Relaxed structures: amorphous Ba0.6Si0.4O1.02N0.25 on 4H-SiC

The learned potential PET-MAD made the insulator by melting and quenching. DFT then relaxed each cell, the stacks only partly.

A periodic stack with two interfaces, and hydrogen caps where the channel is cut (Ba24C120H24N12O50Si136), relaxed in r2SCAN:
366
Lattice="9.2284 5.328 0 -9.2284 5.328 0 0 0 49.2168" pbc="T T T"
Si -6.347 5.456 0.031
Si -1.506 7.999 0.023
Si 4.633 2.699 0.061
Si 0.224 0.149 0.164
Si 1.533 2.441 0.156
C -4.671 4.501 0.419
C -3.113 1.803 0.537
C 1.518 4.375 0.458
C 7.746 4.51 0.47
C 3.048 7.103 0.522
C -1.553 4.442 0.561
C -3.062 7.136 0.634
C 0.007 7.1 0.622
C 4.625 4.449 0.695
C -6.076 7.143 0.745
C -0.067 1.83 0.805
C 1.561 9.736 0.783
Si -4.63 4.451 2.445
Si -3.089 1.783 2.465
Si -1.539 4.44 2.471
Si 1.526 4.425 2.466
Si 4.616 4.445 2.541
Si 7.706 4.457 2.481
Si -3.072 7.104 2.517
Si 0.003 7.096 2.497
Si 3.074 7.105 2.457
Si -0.018 1.788 2.608
Si -6.133 7.109 2.579
Si 1.545 9.755 2.592
C -1.538 0.888 3.142
C 1.538 0.888 3.142
C -6.152 3.552 3.142
C -3.076 3.552 3.142
C 0 3.552 3.142
C 3.076 3.552 3.142
C 6.152 3.552 3.142
C -4.614 6.216 3.142
C -1.538 6.216 3.142
C 1.538 6.216 3.142
C 4.614 6.216 3.142
C 0 8.88 3.142
Si -1.538 0.888 5.036
Si 1.538 0.888 5.036
Si -6.152 3.552 5.036
Si -3.076 3.552 5.036
Si 0 3.552 5.036
Si 3.076 3.552 5.036
Si 6.152 3.552 5.036
Si -4.614 6.216 5.036
Si -1.538 6.216 5.036
Si 1.538 6.216 5.036
Si 4.614 6.216 5.036
Si 0 8.88 5.036
C -3.076 1.776 5.666
C 0 1.776 5.666
C 3.076 1.776 5.666
C -7.69 4.44 5.666
C -4.614 4.44 5.666
C -1.538 4.44 5.666
C 1.538 4.44 5.666
C 4.614 4.44 5.666
C 7.69 4.44 5.666
C -3.076 7.104 5.666
C 0 7.104 5.666
C 3.076 7.104 5.666
Si -3.076 1.776 7.554
Si 0 1.776 7.554
Si 3.076 1.776 7.554
Si -7.69 4.44 7.554
Si -4.614 4.44 7.554
Si -1.538 4.44 7.554
Si 1.538 4.44 7.554
Si 4.614 4.44 7.554
Si 7.69 4.44 7.554
Si -3.076 7.104 7.554
Si 0 7.104 7.554
Si 3.076 7.104 7.554
C 0 0 8.178
C -4.614 2.664 8.178
C -1.538 2.664 8.178
C 1.538 2.664 8.178
C 4.614 2.664 8.178
C -6.152 5.328 8.178
C -3.076 5.328 8.178
C 0 5.328 8.178
C 3.076 5.328 8.178
C 6.152 5.328 8.178
C -1.538 7.992 8.178
C 1.538 7.992 8.178
Si 0 0 10.071
Si -4.614 2.664 10.071
Si -1.538 2.664 10.071
Si 1.538 2.664 10.071
Si 4.614 2.664 10.071
Si -6.152 5.328 10.071
Si -3.076 5.328 10.071
Si 0 5.328 10.071
Si 3.076 5.328 10.071
Si 6.152 5.328 10.071
Si -1.538 7.992 10.071
Si 1.538 7.992 10.071
C -3.076 1.776 10.702
C 0 1.776 10.702
C 3.076 1.776 10.702
C -7.69 4.44 10.702
C -4.614 4.44 10.702
C -1.538 4.44 10.702
C 1.538 4.44 10.702
C 4.614 4.44 10.702
C 7.69 4.44 10.702
C -3.076 7.104 10.702
C 0 7.104 10.702
C 3.076 7.104 10.702
H -3.076 1.776 11.772
H 0 1.776 11.772
H 3.076 1.776 11.772
H -7.69 4.44 11.772
H -4.614 4.44 11.772
H -1.538 4.44 11.772
H 1.538 4.44 11.772
H 4.614 4.44 11.772
H 7.69 4.44 11.772
H -3.076 7.104 11.772
H 0 7.104 11.772
H 3.076 7.104 11.772
H -3.076 1.776 15.632
H 0 1.776 15.632
H 3.076 1.776 15.632
H -7.69 4.44 15.632
H -4.614 4.44 15.632
H -1.538 4.44 15.632
H 1.538 4.44 15.632
H 4.614 4.44 15.632
H 7.69 4.44 15.632
H -3.076 7.104 15.632
H 0 7.104 15.632
H 3.076 7.104 15.632
C -3.076 1.776 16.702
C 0 1.776 16.702
C 3.076 1.776 16.702
C -7.69 4.44 16.702
C -4.614 4.44 16.702
C -1.538 4.44 16.702
C 1.538 4.44 16.702
C 4.614 4.44 16.702
C 7.69 4.44 16.702
C -3.076 7.104 16.702
C 0 7.104 16.702
C 3.076 7.104 16.702
Si 0 0 17.333
Si -4.614 2.664 17.333
Si -1.538 2.664 17.333
Si 1.538 2.664 17.333
Si 4.614 2.664 17.333
Si -6.152 5.328 17.333
Si -3.076 5.328 17.333
Si 0 5.328 17.333
Si 3.076 5.328 17.333
Si 6.152 5.328 17.333
Si -1.538 7.992 17.333
Si 1.538 7.992 17.333
C 0 0 19.227
C -4.614 2.664 19.227
C -1.538 2.664 19.227
C 1.538 2.664 19.227
C 4.614 2.664 19.227
C -6.152 5.328 19.227
C -3.076 5.328 19.227
C 0 5.328 19.227
C 3.076 5.328 19.227
C 6.152 5.328 19.227
C -1.538 7.992 19.227
C 1.538 7.992 19.227
Si -3.076 1.776 19.85
Si 0 1.776 19.85
Si 3.076 1.776 19.85
Si -7.69 4.44 19.85
Si -4.614 4.44 19.85
Si -1.538 4.44 19.85
Si 1.538 4.44 19.85
Si 4.614 4.44 19.85
Si 7.69 4.44 19.85
Si -3.076 7.104 19.85
Si 0 7.104 19.85
Si 3.076 7.104 19.85
C -3.076 1.776 21.738
C 0 1.776 21.738
C 3.076 1.776 21.738
C -7.69 4.44 21.738
C -4.614 4.44 21.738
C -1.538 4.44 21.738
C 1.538 4.44 21.738
C 4.614 4.44 21.738
C 7.69 4.44 21.738
C -3.076 7.104 21.738
C 0 7.104 21.738
C 3.076 7.104 21.738
Si -1.538 0.888 22.369
Si 1.538 0.888 22.369
Si -6.152 3.552 22.369
Si -3.076 3.552 22.369
Si 0 3.552 22.369
Si 3.076 3.552 22.369
Si 6.152 3.552 22.369
Si -4.614 6.216 22.369
Si -1.538 6.216 22.369
Si 1.538 6.216 22.369
Si 4.614 6.216 22.369
Si 0 8.88 22.369
C -1.538 0.888 24.262
C 1.538 0.888 24.262
C -6.152 3.552 24.262
C -3.076 3.552 24.262
C 0 3.552 24.262
C 3.076 3.552 24.262
C 6.152 3.552 24.262
C -4.614 6.216 24.262
C -1.538 6.216 24.262
C 1.538 6.216 24.262
C 4.614 6.216 24.262
C 0 8.88 24.262
Si -0.011 1.769 24.909
Si -4.6 4.444 24.906
Si -1.542 4.431 24.876
Si 1.545 4.434 24.862
Si 4.621 4.438 24.91
Si 7.691 4.44 24.944
Si -6.155 7.101 24.856
Si -3.075 7.102 24.925
Si -0.01 7.113 24.913
Si 3.076 7.099 24.854
Si 6.149 7.095 24.875
Si 1.536 9.763 24.901
C -1.527 4.411 26.748
C 1.561 4.417 26.738
C -6.169 7.084 26.709
C 3.063 7.085 26.701
C 6.122 7.084 26.719
C -0.031 1.763 26.82
C -4.573 4.449 26.84
C 4.623 4.419 26.825
C -0.027 7.103 26.846
C 1.55 9.744 26.798
C -3.081 7.091 26.867
C -1.531 9.767 26.852
Si 1.519 2.643 27.337
Si 0.027 5.284 27.304
Si 4.592 7.968 27.338
Si -1.608 2.628 27.376
Si -6.144 5.32 27.352
Si 3.077 5.32 27.351
Si -4.657 7.966 27.381
Si 1.553 7.962 27.366
Si -2.988 5.31 27.485
Si 6.164 5.343 27.526
Si -1.576 8.027 27.549
Si 0.021 10.637 27.538
O 0.088 5.083 28.923
O 1.673 2.546 28.988
O 4.285 2.538 29.037
O -1.932 2.623 29.018
O -6.132 5.532 29.01
O 3.002 5.492 29.014
O 1.777 7.817 29.019
O -9.029 5.318 29.122
O -2.592 5.275 29.14
N 4.49 7.834 29.058
N 6.126 5.55 29.201
O -1.725 8.085 29.18
Si 2.956 1.729 29.613
Si 3.095 7.025 29.665
Si 5.947 7.144 29.732
Si -1.147 5.094 29.945
O -0.896 6.42 30.898
Si -1.737 7.875 30.857
Ba 4.648 4.303 31.013
Ba -0.531 1.453 31.114
O -0.915 4.005 31.107
Ba 1.698 9.525 31.062
O 2.744 1.67 31.18
N 3.027 6.984 31.345
N -3.324 1.992 31.421
O -0.764 8.964 31.603
N -3.125 7.635 31.789
Si 4.433 7.388 32.303
Ba -2.937 4.962 32.445
Ba 1.074 5.297 32.387
O -4.986 3.448 33.148
O -8.009 5.234 33.41
O 4.617 6.142 33.453
O 3.158 3.961 33.572
Ba -5.691 6.784 33.595
O -0.282 2.125 33.913
Ba -2.127 8.767 33.892
O -1.012 5.695 34.289
Si 0.487 0.812 34.524
Si 3.771 5.137 34.571
Ba -2.665 1.772 35.162
Ba 1.266 8.112 35.182
N 2.472 5.941 35.318
O -3.496 6.348 35.255
O 8.61 5.265 35.371
O 1.659 1.326 35.582
Ba 0.67 3.886 35.673
N 5.002 4.663 35.695
Si -1.907 5.943 35.664
O -1.352 7.371 36.307
N -1.942 4.568 36.643
Ba -3.623 8.154 37.174
Ba -4.785 4.687 37.418
Ba 3.795 6.212 37.522
O 2.322 8.563 37.465
Ba -8.608 5.585 37.693
O -0.423 2.619 37.769
N -3.294 2.478 37.979
Si -1.855 3.474 37.963
O -6.201 6.597 38.913
O -1.675 4.182 39.472
Ba 1.905 7.959 39.915
Ba 0.9 3.121 40.015
O -7.916 5.073 40.265
Si -6.374 5.759 40.325
O -5.335 4.476 40.356
Ba -3.255 2.776 40.711
O 2.246 5.241 40.84
O -6.418 6.741 41.626
O -0.728 2.005 41.715
O 0.41 6.917 41.777
Si 1.366 5.667 42.175
Ba -1.941 6.065 42.256
O 0.322 4.322 42.461
Ba -8.746 5.313 42.742
Si -0.67 3.042 42.978
Ba 3.784 3.564 43.019
O -3.058 8.09 43.144
O -2.161 3.64 43.203
O 2.305 5.859 43.45
O -0.027 2.293 44.264
O -0.924 9.193 44.306
Si -2.237 8.215 44.563
N -1.802 6.655 45.145
O 3.618 4.087 45.445
O 6.065 3.781 45.609
Ba -2.805 3.553 45.869
Ba 2.392 6.872 45.963
Ba 1.239 3.355 46.323
Ba 8.326 5.002 46.517
Si 4.732 4.118 46.664
Si -1.484 6.419 46.779
N -0.124 5.504 47.316
O 4.558 8.021 47.381
O 5.844 5.167 47.54
O -2.825 5.577 47.506
O -1.276 2.427 47.565
O 4.549 2.772 47.63
O 3.308 5.087 47.577
O -1.534 7.887 47.591
O 1.347 8.417 47.603
N 1.501 0.947 48.163
Si -0.028 5.354 49.049
Si 4.565 8.015 49.008
Si -1.525 2.643 49.17
Si 3.108 5.287 49.194
Si 6.084 5.348 49.183
Si -3.06 5.384 49.157
Si 1.489 8.062 49.17

A periodic stack with two interfaces, and hydrogen caps where the channel is cut (Ba24C120H24N12O50Si136), relaxed in r2SCAN:
366
Lattice="9.2284 5.328 0 -9.2284 5.328 0 0 0 48.0297" pbc="T T T"
Si 1.5 2.63 0.03
Si -3.127 5.362 0.018
Si -1.539 2.639 0.079
Si -0.005 10.644 0.052
Si 6.148 5.315 0.485
C -0.034 7.106 0.547
C 3.038 1.77 0.603
C -4.634 4.428 0.593
C -1.566 4.436 0.567
C 1.519 4.434 0.556
C 4.586 4.439 0.618
C 3.068 7.114 0.607
C 1.517 9.762 0.609
C -0.021 1.758 0.695
C -3.128 7.108 0.674
C 6.146 7.106 0.671
C -1.531 9.751 0.655
Si 0.006 1.773 2.547
Si -7.688 4.44 2.489
Si -4.625 4.439 2.481
Si -1.538 4.446 2.485
Si 1.533 4.446 2.472
Si 4.599 4.431 2.546
Si -6.154 7.096 2.486
Si -3.086 7.098 2.513
Si -0.007 7.098 2.456
Si 3.069 7.11 2.483
Si -3.08 1.789 2.575
Si -1.523 9.754 2.567
C -1.538 0.888 3.142
C 1.538 0.888 3.142
C -6.152 3.552 3.142
C -3.076 3.552 3.142
C 0 3.552 3.142
C 3.076 3.552 3.142
C 6.152 3.552 3.142
C -4.614 6.216 3.142
C -1.538 6.216 3.142
C 1.538 6.216 3.142
C 4.614 6.216 3.142
C 0 8.88 3.142
Si -1.538 0.888 5.036
Si 1.538 0.888 5.036
Si -6.152 3.552 5.036
Si -3.076 3.552 5.036
Si 0 3.552 5.036
Si 3.076 3.552 5.036
Si 6.152 3.552 5.036
Si -4.614 6.216 5.036
Si -1.538 6.216 5.036
Si 1.538 6.216 5.036
Si 4.614 6.216 5.036
Si 0 8.88 5.036
C -3.076 1.776 5.666
C 0 1.776 5.666
C 3.076 1.776 5.666
C -7.69 4.44 5.666
C -4.614 4.44 5.666
C -1.538 4.44 5.666
C 1.538 4.44 5.666
C 4.614 4.44 5.666
C 7.69 4.44 5.666
C -3.076 7.104 5.666
C 0 7.104 5.666
C 3.076 7.104 5.666
Si -3.076 1.776 7.554
Si 0 1.776 7.554
Si 3.076 1.776 7.554
Si -7.69 4.44 7.554
Si -4.614 4.44 7.554
Si -1.538 4.44 7.554
Si 1.538 4.44 7.554
Si 4.614 4.44 7.554
Si 7.69 4.44 7.554
Si -3.076 7.104 7.554
Si 0 7.104 7.554
Si 3.076 7.104 7.554
C 0 0 8.178
C -4.614 2.664 8.178
C -1.538 2.664 8.178
C 1.538 2.664 8.178
C 4.614 2.664 8.178
C -6.152 5.328 8.178
C -3.076 5.328 8.178
C 0 5.328 8.178
C 3.076 5.328 8.178
C 6.152 5.328 8.178
C -1.538 7.992 8.178
C 1.538 7.992 8.178
Si 0 0 10.071
Si -4.614 2.664 10.071
Si -1.538 2.664 10.071
Si 1.538 2.664 10.071
Si 4.614 2.664 10.071
Si -6.152 5.328 10.071
Si -3.076 5.328 10.071
Si 0 5.328 10.071
Si 3.076 5.328 10.071
Si 6.152 5.328 10.071
Si -1.538 7.992 10.071
Si 1.538 7.992 10.071
C -3.076 1.776 10.702
C 0 1.776 10.702
C 3.076 1.776 10.702
C -7.69 4.44 10.702
C -4.614 4.44 10.702
C -1.538 4.44 10.702
C 1.538 4.44 10.702
C 4.614 4.44 10.702
C 7.69 4.44 10.702
C -3.076 7.104 10.702
C 0 7.104 10.702
C 3.076 7.104 10.702
H -3.076 1.776 11.772
H 0 1.776 11.772
H 3.076 1.776 11.772
H -7.69 4.44 11.772
H -4.614 4.44 11.772
H -1.538 4.44 11.772
H 1.538 4.44 11.772
H 4.614 4.44 11.772
H 7.69 4.44 11.772
H -3.076 7.104 11.772
H 0 7.104 11.772
H 3.076 7.104 11.772
H -3.076 1.776 15.632
H 0 1.776 15.632
H 3.076 1.776 15.632
H -7.69 4.44 15.632
H -4.614 4.44 15.632
H -1.538 4.44 15.632
H 1.538 4.44 15.632
H 4.614 4.44 15.632
H 7.69 4.44 15.632
H -3.076 7.104 15.632
H 0 7.104 15.632
H 3.076 7.104 15.632
C -3.076 1.776 16.702
C 0 1.776 16.702
C 3.076 1.776 16.702
C -7.69 4.44 16.702
C -4.614 4.44 16.702
C -1.538 4.44 16.702
C 1.538 4.44 16.702
C 4.614 4.44 16.702
C 7.69 4.44 16.702
C -3.076 7.104 16.702
C 0 7.104 16.702
C 3.076 7.104 16.702
Si 0 0 17.333
Si -4.614 2.664 17.333
Si -1.538 2.664 17.333
Si 1.538 2.664 17.333
Si 4.614 2.664 17.333
Si -6.152 5.328 17.333
Si -3.076 5.328 17.333
Si 0 5.328 17.333
Si 3.076 5.328 17.333
Si 6.152 5.328 17.333
Si -1.538 7.992 17.333
Si 1.538 7.992 17.333
C 0 0 19.227
C -4.614 2.664 19.227
C -1.538 2.664 19.227
C 1.538 2.664 19.227
C 4.614 2.664 19.227
C -6.152 5.328 19.227
C -3.076 5.328 19.227
C 0 5.328 19.227
C 3.076 5.328 19.227
C 6.152 5.328 19.227
C -1.538 7.992 19.227
C 1.538 7.992 19.227
Si -3.076 1.776 19.85
Si 0 1.776 19.85
Si 3.076 1.776 19.85
Si -7.69 4.44 19.85
Si -4.614 4.44 19.85
Si -1.538 4.44 19.85
Si 1.538 4.44 19.85
Si 4.614 4.44 19.85
Si 7.69 4.44 19.85
Si -3.076 7.104 19.85
Si 0 7.104 19.85
Si 3.076 7.104 19.85
C -3.076 1.776 21.738
C 0 1.776 21.738
C 3.076 1.776 21.738
C -7.69 4.44 21.738
C -4.614 4.44 21.738
C -1.538 4.44 21.738
C 1.538 4.44 21.738
C 4.614 4.44 21.738
C 7.69 4.44 21.738
C -3.076 7.104 21.738
C 0 7.104 21.738
C 3.076 7.104 21.738
Si -1.538 0.888 22.369
Si 1.538 0.888 22.369
Si -6.152 3.552 22.369
Si -3.076 3.552 22.369
Si 0 3.552 22.369
Si 3.076 3.552 22.369
Si 6.152 3.552 22.369
Si -4.614 6.216 22.369
Si -1.538 6.216 22.369
Si 1.538 6.216 22.369
Si 4.614 6.216 22.369
Si 0 8.88 22.369
C -1.538 0.888 24.262
C 1.538 0.888 24.262
C -6.152 3.552 24.262
C -3.076 3.552 24.262
C 0 3.552 24.262
C 3.076 3.552 24.262
C 6.152 3.552 24.262
C -4.614 6.216 24.262
C -1.538 6.216 24.262
C 1.538 6.216 24.262
C 4.614 6.216 24.262
C 0 8.88 24.262
Si 4.629 4.436 24.836
Si 3.083 7.121 24.836
Si -3.066 1.784 24.86
Si 0.008 1.762 24.927
Si -4.614 4.442 24.909
Si -1.54 4.444 24.858
Si 1.531 4.433 24.851
Si -6.152 7.093 24.939
Si -3.084 7.104 24.916
Si -0.007 7.11 24.902
Si -1.526 9.768 24.922
Si 1.533 9.763 24.957
C -3.057 1.802 26.717
C -1.53 4.449 26.71
C 4.645 4.465 26.747
C 3.111 7.129 26.739
C 0.016 1.763 26.83
C -4.606 4.438 26.814
C 1.543 4.444 26.791
C -6.146 7.104 26.836
C -3.097 7.121 26.806
C -0.003 7.1 26.773
C -1.527 9.768 26.814
C 1.548 9.731 26.877
Si 3.094 5.349 26.953
Si -1.516 2.682 27.347
Si -3.063 5.345 27.349
Si -0.019 5.346 27.344
Si 6.193 5.373 27.33
Si -4.58 2.667 27.387
Si 1.549 2.639 27.509
Si 4.603 2.708 27.483
Si -6.143 5.319 27.53
Si 1.538 7.91 27.48
Si -1.538 7.981 27.489
Si 0.015 10.628 27.566
O -0.172 5.124 28.985
O -2.866 5.262 29.016
O 6.17 5.659 28.97
O 1.71 7.497 29.024
N -1.728 2.832 29.106
O 1.514 2.805 29.097
O 4.574 3.046 29.057
O -6.042 5.279 29.137
O 4.774 7.824 29.059
O -1.529 7.909 29.063
O 0.006 10.614 29.183
Si -1.541 4.492 29.617
Si -3.051 1.846 29.661
Ba 2.696 4.8 30.178
Ba -4.519 6.569 30.78
Ba 1.864 9.133 30.796
Ba -1.974 9.419 30.89
Ba 0.221 1.763 31.128
O -1.43 4.626 31.214
O 6.306 6.926 31.222
O 2.662 2.359 31.875
O -2.018 7.217 32.134
O 0.027 10.023 32.442
Si -1.873 5.66 32.509
N 3.231 4.849 32.728
O -3.406 5.136 32.81
Si 2.777 3.292 33.191
O 2.843 7.549 33.249
Ba -3.704 2.748 33.307
O 1.12 3.346 33.739
N -0.768 5.458 33.728
Si 3.087 6.063 33.885
Ba 0.258 8.095 34.174
O 3.567 2.639 34.445
Si 0.435 4.664 34.47
O 1.719 5.661 34.853
O 4.359 6.127 34.94
Ba 6.892 4.905 35.299
Ba -3.714 6.254 35.257
O -2.712 3.74 35.703
Ba 1.588 1.498 35.766
O -0.022 4.137 36.004
O -1.097 1.715 36.247
N -1.932 7.968 36.295
O 0.594 9.872 36.388
Si -1.387 3.284 36.48
O -5.99 4.775 36.675
Ba 3.281 4.284 36.977
Ba 4.604 7.834 37.012
O 2.03 7.746 37.192
Si 1.889 9.361 37.258
O -4.419 7.637 37.374
Si -2.888 8.224 37.709
Ba -0.196 6.529 37.766
N 6.141 4.585 38.044
O -1.51 3.616 38.108
O 1.782 2.461 38.265
Ba -0.505 0.465 38.473
O -7.515 4.47 38.837
O 3.922 5.959 38.816
O -2.295 7.38 38.992
Ba -5.404 6.257 39.179
Si 5.438 5.532 39.277
O -3.854 4.088 39.377
Si -2.503 3.208 39.458
N 6.444 6.89 39.491
Ba 2.964 7.907 40.285
Ba 1.141 3.742 40.357
O 0.633 6.325 40.432
O -1.545 3.552 40.741
O 5.296 4.908 40.835
Ba -1.999 6.131 41.221
O -4.708 6.848 41.75
N 2.679 5.378 41.866
Ba -1.945 1.27 42.074
Si 1.2 6.265 42.058
Si 4.302 5.19 42.198
O 1.583 7.827 42.481
O 5.018 6.513 42.933
N 0.046 5.497 43.016
Si -4.242 7.64 43.052
N 4.615 3.897 43.275
N -3.167 6.841 44.038
O -0.262 1.813 44.209
Ba 2.017 4.107 44.545
Ba -1.722 4.376 44.601
Ba -0.103 7.679 44.637
Ba -5.864 3.554 44.727
Ba 5.536 5.208 45.448
Si -3.284 7.195 45.742
Si -0.107 1.644 45.787
N 4.563 2.679 46.257
O -6.202 5.284 46.337
O -0.042 5.271 46.267
O 1.619 8.023 46.349
N -1.941 8.105 46.309
O -0.152 0.133 46.407
O -1.433 2.412 46.45
O 1.204 2.434 46.405
O -4.359 2.521 46.379
O 3.189 5.355 46.358
O -3.146 5.604 46.4
Si 4.558 2.643 47.945
Si -6.178 5.319 47.922
Si -0.021 5.331 47.889
Si 3.051 5.367 47.958
Si -1.629 7.979 47.961
Si 1.533 7.995 47.952
Si 4.611 7.981 47.966
